Relaxed structures from a DFT study of the aqueous cleavage of the Si-N bond of Si(NH2)2F-NHSiH3 (a cluster model of silicon nitride) by water (helped by NH3); 3 further explicit waters

They can include metastable forms and fragments. Learned potentials proposed many of the starting structures.

The reactants' complex (1 F, 19 H, 4 N, 4 O and 2 Si atoms, singlet), relaxed in B3LYP-D4 in a continuum of water:
30
pbc="F F F"
N 1.207 -0.204 2.562
Si 1.643 0.325 0.989
N 1.061 1.918 0.806
F 3.267 0.241 0.809
N 1.093 -0.711 -0.244
Si 1.988 -1.528 -1.487
O -1.596 -0.767 2.481
N -2.042 -1.853 -1.359
O 0.458 2.102 -2.224
O -1.907 0.937 -1.475
O -1.803 1.734 1.207
H 1.22 0.491 3.311
H 1.636 -1.065 2.902
H 1.024 2.281 -0.152
H 1.369 2.642 1.456
H 0.079 -0.793 -0.327
H 2.786 -0.587 -2.313
H 1.006 -2.224 -2.354
H 2.929 -2.527 -0.92
H -0.612 -0.646 2.522
H -1.73 -1.464 1.821
H -2.983 -2.101 -1.674
H -1.939 -2.251 -0.422
H -1.392 -2.361 -1.964
H 0.207 2.847 -2.789
H -0.399 1.659 -1.995
H -1.954 1.223 -0.534
H -1.919 -0.061 -1.437
H -1.869 0.871 1.676
H -0.829 1.872 1.127

The products' complex (1 F, 19 H, 4 N, 4 O and 2 Si atoms, singlet), relaxed in B3LYP-D4 in a continuum of water:
30
pbc="F F F"
N -3.315 0.179 -0.845
Si -1.833 0.363 0
N -1.424 -1.549 -0.411
F -2.223 1.971 0.442
N 1.357 -0.177 2.055
Si 2.332 1.079 1.35
O 1.287 -2.509 0.521
N 1.204 -0.796 -2.14
O -0.423 0.853 -0.735
O 0.325 3.391 -1.259
O -1.659 -0.104 1.616
H 1.403 -1.72 1.119
H -3.954 0.959 -0.97
H -1.421 -1.744 -1.416
H -0.513 -1.871 -0.047
H 0.338 -0.092 1.953
H 2.606 0.797 -0.078
H 3.621 1.087 2.088
H 1.724 2.434 1.439
H 2.026 -0.285 -2.467
H 0.032 2.469 -1.034
H -2.132 -2.163 0.001
H 1.536 -1.524 -1.502
H 1.566 -0.385 3.033
H -3.592 -0.638 -1.378
H 0.807 -1.269 -2.955
H 0.155 0.212 -1.26
H 1.252 -3.273 1.115
H 0.795 3.695 -0.469
H -1.877 0.608 2.235

An intermediate (1 F, 19 H, 4 N, 4 O and 2 Si atoms, singlet), relaxed in B3LYP-D4 in a continuum of water:
30
pbc="F F F"
N 1.433 0.694 -1.279
Si 0.13 0.878 -0.118
N -1.156 0.456 -1.583
F 1.26 1.224 1.139
N -0.681 2.388 0.169
Si -0.258 3.557 1.364
O -1.982 -2.558 -0.146
N 0.49 -1.265 3.076
O -0.429 -0.504 0.633
O 1.978 -2.028 -1.501
O -0.582 -2.399 -2.564
H 2.31 1.141 -1.018
H 1.241 0.902 -2.259
H -1.164 1.154 -2.333
H -2.116 0.395 -1.231
H -1.491 2.631 -0.398
H -1.232 4.677 1.243
H 1.103 4.129 1.186
H -0.34 3.046 2.758
H -1.425 -1.802 0.185
H -1.746 -3.31 0.417
H 0.325 -0.547 3.786
H 0.041 -2.12 3.414
H 1.497 -1.445 3.074
H -0.952 -0.456 -2.022
H -0.046 -0.738 1.538
H 2.709 -2.122 -2.13
H 1.841 -1.039 -1.404
H 0.347 -2.344 -2.243
H -1.104 -2.597 -1.754

An intermediate (1 F, 19 H, 4 N, 4 O and 2 Si atoms, singlet), relaxed in B3LYP-D4 in a continuum of water:
30
pbc="F F F"
N -0.162 -0.021 -2.321
Si -0.458 -0.624 -0.685
N -0.645 -2.345 -0.317
F -2.205 -0.552 -1.029
N -0.759 0.53 0.6
Si -2.268 1.228 1.022
O -0.677 -2.559 2.423
N 2.288 1.845 -0.58
O 1.826 -1.427 2.32
O 1.298 -0.66 -0.382
O 0.108 2.716 -2.195
H -0.902 -0.204 -2.997
H 0.733 -0.279 -2.733
H -1.479 -2.794 -0.69
H 0.165 -2.93 -0.517
H 0.038 0.826 1.157
H -2.896 2.042 -0.056
H -2.018 2.158 2.162
H -3.297 0.257 1.486
H -1.312 -1.915 2.77
H -0.744 -2.476 1.417
H 2.383 2.279 0.343
H 1.562 2.351 -1.135
H 3.19 1.892 -1.064
H 2.48 -2.134 2.42
H 0.95 -1.865 2.463
H 1.968 0.827 -0.478
H 1.53 -0.958 0.522
H -0.621 3.071 -1.664
H -0.076 1.725 -2.261

An intermediate (1 F, 19 H, 4 N, 4 O and 2 Si atoms, singlet), relaxed in B3LYP-D4 in a continuum of water:
30
pbc="F F F"
N 1.51 0.86 -0.885
Si -0.063 0.722 -0.093
N -0.889 0.523 -1.976
F 0.692 1.017 1.449
N -1.103 2.101 0.155
Si -1.155 3.085 1.567
O -3.167 -1.223 0.09
N 1.113 -2.049 1.738
O -0.583 -0.78 0.26
O 2.731 -1.631 -0.662
O 0.166 -2.672 -1.494
H 2.18 1.444 -0.384
H 1.54 1.117 -1.87
H -1.887 0.308 -1.904
H -0.465 -0.267 -2.47
H -1.776 2.351 -0.567
H -2.222 4.103 1.351
H 0.107 3.825 1.838
H -1.501 2.345 2.811
H -2.18 -1.035 0.175
H -3.594 -0.544 0.633
H 1.347 -1.571 2.612
H 0.827 -3.01 1.948
H 1.94 -2.064 1.119
H -0.801 1.342 -2.586
H 0.32 -1.5 1.182
H 3.644 -1.569 -0.977
H 2.337 -0.713 -0.778
H 1.129 -2.54 -1.405
H -0.194 -1.977 -0.875

An intermediate (1 F, 19 H, 4 N, 4 O and 2 Si atoms, singlet), relaxed in B3LYP-D4 in a continuum of water:
30
pbc="F F F"
N 1.531 2.317 0.2
Si 0.331 0.928 -0.586
N 1.614 0.434 -1.609
F -0.589 2.216 -1.094
N -0.925 -0.232 -1.57
Si -2.511 -0.469 -0.775
O -1.662 1.739 2.44
N 0.247 -2.857 -1.594
O 0.222 -2.245 1.465
O -0.067 0.327 0.848
O 1.608 0.515 2.929
H 2.329 1.909 0.698
H 1.018 2.874 0.889
H 1.547 -0.351 -2.249
H 2.571 0.759 -1.511
H -0.484 -1.191 -1.678
H -2.376 -1.542 0.227
H -2.975 0.793 -0.168
H -3.474 -0.89 -1.823
H 0.405 -2.926 -0.583
H 0.983 0.474 2.15
H -2.48 1.896 1.946
H -0.344 -3.645 -1.865
H -1.088 1.208 1.814
H 1.452 1.384 3.325
H 0.101 -1.284 1.209
H 1.005 -2.248 2.034
H 1.909 2.976 -0.488
H -1.048 0.123 -2.526
H 1.15 -2.991 -2.055
